Relaxed structures from a DFT study of these cases:
- bis(diethylamino)silane adsorbed on amorphous SiO2 with 4.1 OH per nm²
- the reaction O-H* + SiH2(NEt2)2 → O-SiH2(NEt2)* + HNEt2 (SiH2(NEt2)2 = bis(diethylamino)silane) on amorphous SiO2 with 4.1 OH per nm²
- the reaction O-H* + SiH2(NEt2)2 → O-SiH(NEt2)2* + H2 (SiH2(NEt2)2 = bis(diethylamino)silane) on amorphous SiO2 with 4.1 OH per nm²

They can include metastable forms and reference structures, such as a clean host or a free molecule. Learned potentials proposed many of the starting structures, and made any amorphous part.

A slab (C4H23NO60Si30), relaxed in r2SCAN+rVV10 with the first 34 atoms held:
118
Lattice="12.0481 0 0 -0.1842 12.0409 0 0 0 32.5" pbc="T T F"
H 6.495 8.504 6
H 1.397 2.37 6.221
H 5.891 4.253 6.189
H 11.44 11.547 6.236
O 0.269 11.59 6.618
O 0.771 2.226 6.933
O 8.161 3.645 7.092
H 10.634 4.226 7.212
Si 6.606 3.958 7.436
Si 6.571 8.685 7.449
Si 0.771 0.764 7.654
O 7.192 10.182 7.744
H 2.94 4.14 7.884
Si 9.444 3.98 8.027
O 5.941 2.668 8.148
O 7.549 7.546 8.092
O 5.076 8.57 8.086
O 2.237 0.405 8.21
O 6.488 5.182 8.481
O 9.145 0.083 8.704
O 11.695 0.874 8.784
O 9.067 5.368 8.81
O 3.884 10.753 8.875
O 9.703 2.679 8.951
Si 7.654 6.183 8.968
Si 7.948 10.878 9
Si 3.326 0.06 9.346
Si 10.2 1.178 9.301
Si 4.285 9.267 9.312
O 8.806 9.659 9.647
O 2.968 8.441 9.835
O 6.863 11.426 10.101
O 5.329 9.28 10.562
O 2.308 11.819 10.685
Si 3.017 4.297 9.33
O 3.014 5.892 9.458
O 4.471 1.164 9.66
Si 5.364 2.515 9.668
O 4.389 3.75 9.988
O 1.814 3.586 10.152
O 7.313 6.423 10.531
Si 2.848 7.019 10.573
O 6.525 2.614 10.815
O 10.339 1.094 10.903
Si 9.196 9.467 11.215
O 1.407 6.782 11.276
O 11.729 3.277 11.53
O 10.678 9.994 11.506
O 4.136 7.027 11.574
Si 1.298 3.312 11.667
O 8.995 7.956 11.713
Si 7.104 11.486 11.702
O 9.038 3.18 11.769
Si 10.454 2.37 11.904
Si 4.96 8.398 11.911
Si 7.61 2.434 12.008
Si 7.651 7.076 11.964
Si 2.004 0.279 12.141
O 7.953 0.857 12.068
O 8.176 10.358 12.105
O 1.943 1.913 12.218
O 0.326 11.785 12.369
O 6.407 7.995 12.495
O 1.689 4.571 12.64
Si 1.17 6.121 12.748
O 5.853 11.309 12.71
Si 11.425 10.571 12.818
O 3.97 9.255 12.853
O 7.933 6.023 13.146
O 11.709 6.153 13.341
O 2.756 11.615 13.268
O 10.725 1.84 13.396
O 0.23 9.32 13.371
O 7.142 2.765 13.53
O 1.965 7.176 13.71
O 10.356 11.229 13.877
Si 3.356 10.267 13.959
Si 1.162 8.442 14.377
H 7.971 10.272 14.352
Si 5.951 11.237 14.356
Si 10.345 0.701 14.473
Si 8.264 6.387 14.713
O 9.699 7.158 14.733
Si 7.403 1.831 14.847
O 7.129 10.215 14.82
O 6.273 0.687 14.938
O 8.808 1.018 14.877
Si 11.198 6.57 14.858
O 2.279 9.488 14.889
O 4.565 10.68 14.938
H 7.002 8.213 15.164
O 7.115 7.281 15.397
O 0.143 7.745 15.425
O 8.523 5.037 15.561
H 7.86 4.347 15.74
O 11.333 0.788 15.75
O 11.253 5.292 15.845
H 10.365 4.923 15.988
H 11.544 1.658 16.096
O 7.244 2.795 16.132
H 8.459 11.231 16.918
Si 6.948 2.495 17.757
H 5.575 1.96 17.863
C 8.426 11.037 17.99
H 8.066 10.018 18.138
H 10.1 1.239 18.164
H 6.475 11.865 18.348
N 8.019 1.385 18.45
H 7.125 3.836 18.351
H 9.445 11.086 18.378
H 9.491 2.851 18.489
C 7.501 12.021 18.691
C 9.383 1.799 18.775
H 7.498 11.818 19.769
C 9.728 1.645 20.249
H 10.735 2.019 20.443
H 9.701 0.6 20.559
H 9.026 2.203 20.869

A slab (C8H32N2O60Si30), relaxed in r2SCAN+rVV10 with the first 34 atoms held:
132
Lattice="12.0481 0 0 -0.1842 12.0409 0 0 0 32.5" pbc="T T F"
H 6.495 8.504 6
H 1.397 2.37 6.221
H 5.891 4.253 6.189
H 11.44 11.547 6.236
O 0.269 11.59 6.618
O 0.771 2.226 6.933
O 8.161 3.645 7.092
H 10.634 4.226 7.212
Si 6.606 3.958 7.436
Si 6.571 8.685 7.449
Si 0.771 0.764 7.654
O 7.192 10.182 7.744
H 2.94 4.14 7.884
Si 9.444 3.98 8.027
O 5.941 2.668 8.148
O 7.549 7.546 8.092
O 5.076 8.57 8.086
O 2.237 0.405 8.21
O 6.488 5.182 8.481
O 9.145 0.083 8.704
O 11.695 0.874 8.784
O 9.067 5.368 8.81
O 3.884 10.753 8.875
O 9.703 2.679 8.951
Si 7.654 6.183 8.968
Si 7.948 10.878 9
Si 3.326 0.06 9.346
Si 10.2 1.178 9.301
Si 4.285 9.267 9.312
O 8.806 9.659 9.647
O 2.968 8.441 9.835
O 6.863 11.426 10.101
O 5.329 9.28 10.562
O 2.308 11.819 10.685
Si 3.021 4.296 9.321
O 3.031 5.893 9.436
O 4.469 1.164 9.657
Si 5.361 2.513 9.666
O 4.383 3.746 9.989
O 1.805 3.59 10.128
O 7.321 6.418 10.535
Si 2.854 7.012 10.554
O 6.518 2.612 10.808
O 10.343 1.103 10.902
O 1.399 6.765 11.23
Si 9.182 9.483 11.229
O 11.724 3.29 11.51
Si 1.292 3.305 11.638
O 4.132 7.018 11.566
O 10.646 10.032 11.582
O 9.017 3.2 11.737
O 8.995 7.964 11.713
Si 7.093 11.499 11.706
Si 10.433 2.397 11.881
Si 4.959 8.39 11.904
Si 7.598 2.441 12.006
Si 7.655 7.079 11.966
Si 2.003 0.27 12.143
O 7.957 0.866 12.054
O 8.149 10.359 12.11
O 1.937 1.907 12.189
O 0.332 11.773 12.404
O 6.402 7.988 12.49
O 1.702 4.563 12.613
Si 1.167 6.11 12.7
O 5.841 11.337 12.719
O 3.963 9.242 12.843
Si 11.39 10.61 12.897
O 7.94 6.045 13.167
O 11.707 6.106 13.296
O 2.755 11.601 13.27
O 10.684 1.898 13.381
O 7.117 2.782 13.512
O 0.136 9.331 13.492
O 1.943 7.185 13.654
Si 3.356 10.248 13.953
O 10.382 11.331 13.978
Si 1.136 8.411 14.389
Si 5.934 11.291 14.37
Si 10.29 0.827 14.517
H 8.024 10.498 14.573
Si 8.255 6.448 14.727
O 9.735 7.136 14.745
H 1.494 1.628 14.788
Si 11.202 6.473 14.822
O 6.201 0.746 14.938
O 8.735 1.035 14.875
Si 7.337 1.898 14.884
O 2.276 9.451 14.878
O 7.127 10.299 14.865
O 4.564 10.663 14.93
H 2.009 3.922 15.041
H 7.06 8.341 15.113
O 7.143 7.41 15.367
O 0.185 7.603 15.437
O 8.337 5.099 15.634
O 11.052 5.141 15.716
O 11.201 1.179 15.799
H 9.267 4.881 15.848
H 11.707 4.395 15.948
Si 0.721 1.616 16.047
H 7.473 3.74 16.079
C 1.939 4.079 16.12
O 7.165 2.814 16.177
H 3.234 0.56 16.271
H 1.718 5.142 16.263
H 4.049 4.414 16.362
H 11.535 10.376 16.517
H 3.588 2.728 16.555
N 0.765 3.3 16.592
C 3.278 3.753 16.763
H 2.653 11.041 16.939
C 2.748 0.075 17.124
N 1.338 0.457 17.124
H 0.901 9.74 17.368
C -0.013 10.324 17.487
H 3.257 3.89 17.845
C 0.282 11.725 18.007
H 11.574 0.225 18.131
C 0.505 3.409 18.053
H 11.726 5.423 18.073
H 11.597 2.908 18.238
H 11.384 9.781 18.175
H 4.554 0.154 18.295
C 3.502 0.426 18.4
H 1.392 5.347 18.498
H 3.447 1.495 18.613
H 1.262 2.846 18.612
C 0.435 4.831 18.586
H 0.733 11.668 19.004
H 2.922 11.927 19.262
H 0.18 4.797 19.646

A slab (C8H32N2O60Si30), relaxed in r2SCAN+rVV10 with the first 34 atoms held:
132
Lattice="12.0481 0 0 -0.1842 12.0409 0 0 0 32.5" pbc="T T F"
H 6.495 8.504 6
H 1.397 2.37 6.221
H 5.891 4.253 6.189
H 11.44 11.547 6.236
O 0.269 11.59 6.618
O 0.771 2.226 6.933
O 8.161 3.645 7.092
H 10.634 4.226 7.212
Si 6.606 3.958 7.436
Si 6.571 8.685 7.449
Si 0.771 0.764 7.654
O 7.192 10.182 7.744
H 2.94 4.14 7.884
Si 9.444 3.98 8.027
O 5.941 2.668 8.148
O 7.549 7.546 8.092
O 5.076 8.57 8.086
O 2.237 0.405 8.21
O 6.488 5.182 8.481
O 9.145 0.083 8.704
O 11.695 0.874 8.784
O 9.067 5.368 8.81
O 3.884 10.753 8.875
O 9.703 2.679 8.951
Si 7.654 6.183 8.968
Si 7.948 10.878 9
Si 3.326 0.06 9.346
Si 10.2 1.178 9.301
Si 4.285 9.267 9.312
O 8.806 9.659 9.647
O 2.968 8.441 9.835
O 6.863 11.426 10.101
O 5.329 9.28 10.562
O 2.308 11.819 10.685
Si 3.016 4.293 9.327
O 3.012 5.89 9.447
O 4.469 1.165 9.66
Si 5.363 2.516 9.668
O 4.387 3.751 9.987
O 1.813 3.578 10.149
O 7.317 6.419 10.534
Si 2.851 7.015 10.563
O 6.523 2.619 10.809
O 10.349 1.1 10.901
Si 9.19 9.478 11.223
O 1.406 6.773 11.261
O 11.732 3.283 11.534
O 4.137 7.019 11.565
O 10.664 10.01 11.555
Si 1.301 3.303 11.663
O 8.995 7.961 11.708
Si 7.103 11.498 11.704
O 9.031 3.195 11.751
Si 10.443 2.384 11.893
Si 4.96 8.392 11.904
O 7.964 0.867 12.041
Si 7.606 2.441 12.004
Si 7.653 7.082 11.962
Si 2.007 0.268 12.145
O 8.167 10.364 12.108
O 1.94 1.903 12.218
O 0.336 11.767 12.399
O 6.405 7.997 12.488
O 1.708 4.562 12.633
Si 1.177 6.107 12.73
O 5.855 11.338 12.722
O 3.962 9.246 12.838
Si 11.411 10.581 12.87
O 7.932 6.05 13.164
O 11.717 6.116 13.324
O 2.761 11.606 13.275
O 10.695 1.862 13.388
O 0.18 9.312 13.448
O 7.129 2.77 13.516
O 1.962 7.17 13.69
O 10.385 11.274 13.95
Si 3.364 10.251 13.953
Si 1.155 8.413 14.393
Si 5.947 11.288 14.371
Si 10.297 0.762 14.494
H 8.032 10.479 14.55
Si 8.25 6.473 14.718
O 9.727 7.17 14.722
O 8.738 0.972 14.84
Si 11.197 6.511 14.839
O 6.21 0.743 14.948
Si 7.367 1.873 14.874
O 2.287 9.46 14.884
O 7.139 10.295 14.864
O 4.577 10.657 14.927
H 1.223 2.477 15.128
H 7.06 8.366 15.111
O 7.137 7.432 15.358
O 0.175 7.65 15.445
O 8.337 5.126 15.63
H 3.116 1.051 15.713
O 11.19 1.063 15.797
H 9.278 4.932 15.829
O 11.025 5.209 15.755
H 7.526 3.731 16.053
O 7.276 2.79 16.179
H 11.508 4.423 16.217
Si 0.485 1.885 16.265
C 2.95 0.661 16.721
H 2.994 11.633 16.675
H -0.136 10.55 16.82
N 1.538 0.827 17.061
N 11.916 3.235 17.222
H 9.927 2.611 17.321
H 1.812 3.988 17.299
H 1.504 10.087 17.291
H 4.943 1.143 17.392
C 0.586 10.559 17.639
C 3.912 1.342 17.686
H 3.768 2.425 17.682
C 10.672 3.02 18.006
C 0.933 3.963 17.954
H 9.949 5.078 17.957
H 0.618 5.005 18.072
C 0.838 11.987 18.108
H 0.085 0.368 18.488
H 0.185 9.953 18.455
H 3.776 0.985 18.709
C 10.116 4.272 18.67
H 10.834 2.257 18.778
H 1.531 11.985 18.959
H 9.158 4.025 19.128
H 1.652 2.348 19.206
C 1.32 3.38 19.304
H 10.771 4.65 19.455
H 2.14 3.96 19.731
H 0.49 3.411 20.012

A slab (C8H34N2O60Si30), relaxed in r2SCAN+rVV10 with the first 34 atoms held:
134
Lattice="12.0481 0 0 -0.1842 12.0409 0 0 0 32.5" pbc="T T F"
H 6.495 8.504 6
H 1.397 2.37 6.221
H 5.891 4.253 6.189
H 11.44 11.547 6.236
O 0.269 11.591 6.618
O 0.771 2.226 6.933
O 8.161 3.645 7.092
H 10.633 4.226 7.212
Si 6.606 3.958 7.436
Si 6.571 8.685 7.449
Si 0.771 0.764 7.654
O 7.192 10.182 7.744
H 2.94 4.14 7.884
Si 9.444 3.98 8.027
O 5.941 2.668 8.148
O 7.549 7.546 8.092
O 5.076 8.57 8.086
O 2.237 0.405 8.21
O 6.488 5.182 8.481
O 9.145 0.083 8.704
O 11.695 0.874 8.784
O 9.067 5.368 8.81
O 3.884 10.753 8.875
O 9.703 2.679 8.951
Si 7.654 6.183 8.968
Si 7.948 10.878 9.001
Si 3.326 0.06 9.347
Si 10.2 1.178 9.301
Si 4.285 9.267 9.312
O 8.806 9.659 9.647
O 2.968 8.441 9.835
O 6.863 11.426 10.101
O 5.329 9.28 10.562
O 2.308 11.819 10.685
Si 3.026 4.298 9.329
O 3.034 5.894 9.452
O 4.47 1.163 9.659
Si 5.366 2.51 9.664
O 4.393 3.746 9.991
O 1.82 3.599 10.158
O 7.31 6.424 10.531
Si 2.856 7.018 10.568
O 6.537 2.6 10.794
O 10.346 1.098 10.903
Si 9.193 9.466 11.217
O 1.411 6.773 11.263
O 11.736 3.282 11.529
O 10.669 10.007 11.52
O 4.135 7.03 11.579
Si 1.303 3.319 11.67
O 8.997 7.952 11.711
Si 7.105 11.484 11.703
O 9.04 3.179 11.76
Si 10.457 2.376 11.903
Si 4.963 8.401 11.913
Si 7.613 2.429 11.994
Si 7.652 7.073 11.964
Si 2.002 0.283 12.14
O 7.962 0.851 12.07
O 8.168 10.349 12.106
O 1.953 1.92 12.221
O 0.319 11.804 12.372
O 6.408 7.994 12.497
O 1.696 4.575 12.651
Si 1.171 6.127 12.738
O 5.852 11.302 12.708
Si 11.403 10.605 12.829
O 3.973 9.257 12.857
O 7.929 6.014 13.142
O 11.708 6.159 13.321
O 2.749 11.618 13.271
O 10.729 1.861 13.399
O 0.213 9.359 13.395
O 7.111 2.775 13.494
O 1.954 7.196 13.695
O 10.329 11.273 13.878
Si 3.36 10.272 13.96
Si 1.152 8.459 14.371
H 7.994 10.316 14.416
Si 5.956 11.25 14.355
Si 10.324 0.745 14.491
H 3.964 3.414 14.678
Si 8.268 6.364 14.71
O 9.698 7.149 14.717
Si 11.196 6.569 14.838
O 7.131 10.234 14.841
O 6.275 0.706 14.908
O 8.805 1.121 14.918
Si 7.371 1.887 14.852
O 2.281 9.491 14.892
O 4.564 10.697 14.938
H 1.742 2.421 15.024
H 7.046 8.22 15.132
H 4.859 5.486 15.153
H 4.101 1.843 15.442
O 7.136 7.291 15.389
O 0.134 7.748 15.413
C 3.76 2.87 15.604
O 8.54 5.019 15.554
O 11.323 0.795 15.761
H 7.898 4.31 15.792
O 11.268 5.289 15.822
C 2.262 2.865 15.876
H 1.866 3.872 16.022
H 10.383 4.912 15.969
O 7.144 2.863 16.114
H 11.414 1.625 16.234
H 2.302 6.003 16.243
H 6.15 3.076 16.323
Si 4.91 5.223 16.616
N 4.594 3.485 16.659
H 2.014 2.27 16.758
H 2.328 7.539 17.073
H 6.254 5.369 17.215
C 2.511 6.468 17.213
H 5.529 8.482 17.153
H 3.983 0.841 17.456
N 3.915 6.249 17.544
H 3.885 9.024 17.506
H 5.695 1.175 17.723
C 4.775 8.562 17.938
C 4.417 2.905 18.006
H 0.518 6.127 17.971
C 4.686 1.41 18.066
C 1.549 5.92 18.258
H 3.411 3.121 18.385
H 1.665 4.839 18.358
C 4.474 7.184 18.519
H 5.111 3.429 18.672
H 5.155 9.232 18.713
H 5.394 6.754 18.921
H 4.585 1.062 19.095
H 1.731 6.37 19.235
H 3.781 7.275 19.363

A slab (H12O60Si29), relaxed in r2SCAN+rVV10 with the first 34 atoms held:
101
Lattice="12.0481 0 0 -0.1842 12.0409 0 0 0 32.5" pbc="T T F"
H 6.495 8.504 6
H 1.397 2.37 6.221
H 5.891 4.253 6.189
H 11.44 11.547 6.236
O 0.269 11.591 6.618
O 0.771 2.226 6.933
O 8.161 3.645 7.092
H 10.633 4.226 7.212
Si 6.606 3.958 7.436
Si 6.571 8.685 7.449
Si 0.771 0.764 7.654
O 7.192 10.182 7.744
H 2.94 4.14 7.884
Si 9.444 3.98 8.027
O 5.941 2.668 8.148
O 7.549 7.546 8.092
O 5.076 8.57 8.086
O 2.237 0.405 8.21
O 6.488 5.182 8.481
O 9.145 0.083 8.704
O 11.695 0.874 8.784
O 9.067 5.368 8.81
O 3.884 10.753 8.875
O 9.703 2.679 8.951
Si 7.654 6.183 8.968
Si 7.948 10.878 9.001
Si 3.326 0.06 9.347
Si 10.2 1.178 9.301
Si 4.285 9.267 9.312
O 8.806 9.659 9.647
O 2.968 8.441 9.835
O 6.863 11.426 10.101
O 5.329 9.28 10.562
O 2.308 11.819 10.685
Si 3.016 4.297 9.33
O 3.014 5.893 9.456
O 4.472 1.164 9.66
Si 5.363 2.515 9.667
O 4.388 3.75 9.988
O 1.813 3.587 10.153
O 7.312 6.423 10.531
Si 2.848 7.019 10.572
O 6.525 2.615 10.814
O 10.337 1.091 10.903
Si 9.198 9.467 11.214
O 1.406 6.781 11.274
O 11.731 3.271 11.534
O 10.68 9.995 11.503
O 4.136 7.026 11.573
Si 1.3 3.312 11.668
O 8.996 7.956 11.712
Si 7.105 11.484 11.703
O 9.039 3.18 11.763
Si 10.453 2.367 11.906
Si 4.96 8.398 11.911
Si 7.612 2.436 12.003
Si 7.652 7.076 11.964
Si 2.005 0.28 12.142
O 7.946 0.858 12.073
O 8.179 10.359 12.104
O 1.948 1.914 12.219
O 0.325 11.789 12.37
O 6.407 7.995 12.495
O 1.689 4.573 12.64
Si 1.168 6.122 12.746
O 5.857 11.3 12.715
Si 11.424 10.575 12.815
O 3.969 9.254 12.852
O 7.934 6.02 13.143
O 11.707 6.156 13.336
O 2.757 11.614 13.268
O 10.712 1.839 13.399
O 0.229 9.326 13.37
O 7.149 2.773 13.528
O 1.962 7.178 13.708
O 10.35 11.231 13.87
Si 3.355 10.265 13.958
Si 1.158 8.444 14.375
H 7.985 10.291 14.395
Si 5.951 11.232 14.36
Si 10.336 0.698 14.476
Si 8.263 6.377 14.712
O 9.696 7.152 14.73
Si 7.392 1.826 14.834
O 7.133 10.227 14.844
O 6.258 0.691 14.933
O 8.798 1.02 14.886
Si 11.197 6.569 14.854
O 2.277 9.488 14.888
O 4.564 10.675 14.938
H 6.996 8.194 15.182
O 7.107 7.259 15.399
O 0.138 7.748 15.42
O 8.527 5.024 15.554
O 11.318 0.769 15.755
H 7.846 4.387 15.825
O 11.261 5.292 15.84
H 10.378 4.918 15.994
O 7.214 2.819 16.114
H 11.456 1.616 16.184
H 6.827 2.457 16.914
